Relaxed crystal structures

MgCuP (F-43m), relaxed in r2SCAN:
{"group": "F-43m", "cell": {"a": 5.797}, "sites": [["P", "4a", 0, 0, 0], ["Mg", "4c", 0.25, 0.25, 0.25], ["Cu", "4d", 0.75, 0.75, 0.75]]}

Ca2AuP (Fm-3m), relaxed in r2SCAN:
{"group": "Fm-3m", "cell": {"a": 7.125}, "sites": [["Au", "4a", 0, 0, 0], ["P", "4b", 0.5, 0.5, 0.5], ["Ca", "8c", 0.25, 0.25, 0.25]]}

Mg3PdP2 (P-4m2), relaxed in r2SCAN:
{"group": "P-4m2", "cell": {"a": 4.239, "c": 6.021}, "sites": [["Pd", "1a", 0, 0, 0], ["Mg", "1b", 0.5, 0.5, 0], ["Mg", "1c", 0.5, 0.5, 0.5], ["Mg", "1d", 0, 0, 0.5], ["P", "2g", 0, 0.5, 0.2569]]}

Mg5Ag2P4 (I-42m), relaxed in r2SCAN:
{"group": "I-42m", "cell": {"a": 6.134, "c": 11.874}, "sites": [["Mg", "2a", 0, 0, 0], ["Ag", "4d", 0, 0.5, 0.25], ["Mg", "4c", 0, 0.5, 0], ["Mg", "4e", 0, 0, 0.2689], ["P", "8i", 0.2371, 0.2371, 0.1237]]}

MgAgP (F-43m), relaxed in HSEsol:
{"group": "F-43m", "cell": {"a": 6.055}, "sites": [["P", "4a", 0, 0, 0], ["Mg", "4c", 0.25, 0.25, 0.25], ["Ag", "4d", 0.75, 0.75, 0.75]]}
